Relaxed structures from a DFT study of gaseous Mg(NH2)2; name: diamidomagnesium

They can include metastable forms and fragments. An ion may have rearranged or come apart. Learned potentials proposed many of the starting structures.

The neutral form of Mg(NH2)2 (4 H, 1 Mg and 2 N atoms, singlet), relaxed in ωB97X-D3(BJ):
7
pbc="F F F"
Mg 0 0 0
N 1.661 -0.81 0.399
H 2.541 -0.336 0.538
H 1.835 -1.798 0.515
N -1.661 0.811 -0.399
H -2.03 0.999 -1.32
H -2.346 1.134 0.267

The cation of Mg(NH2)2 (4 H, 1 Mg and 2 N atoms, charge +1, doublet), relaxed in ωB97X-D3(BJ):
7
pbc="F F F"
Mg 0.097 -0.047 0.023
N 1.72 -0.832 0.409
H 2.607 -0.611 -0.022
H 1.884 -1.56 1.091
N -1.746 0.845 -0.415
H -1.918 1.574 -1.114
H -2.645 0.631 0.028

The anion of Mg(NH2)2 (4 H, 1 Mg and 2 N atoms, charge -1, doublet), relaxed in ωB97X-D3(BJ):
7
pbc="F F F"
Mg 0.596 -0.296 0.635
N 1.332 0.667 -0.899
H 0.811 1.038 -1.684
H 2.309 0.871 -1.061
N -1.297 -0.681 0.94
H -1.683 -1.183 1.728
H -2.069 -0.414 0.342
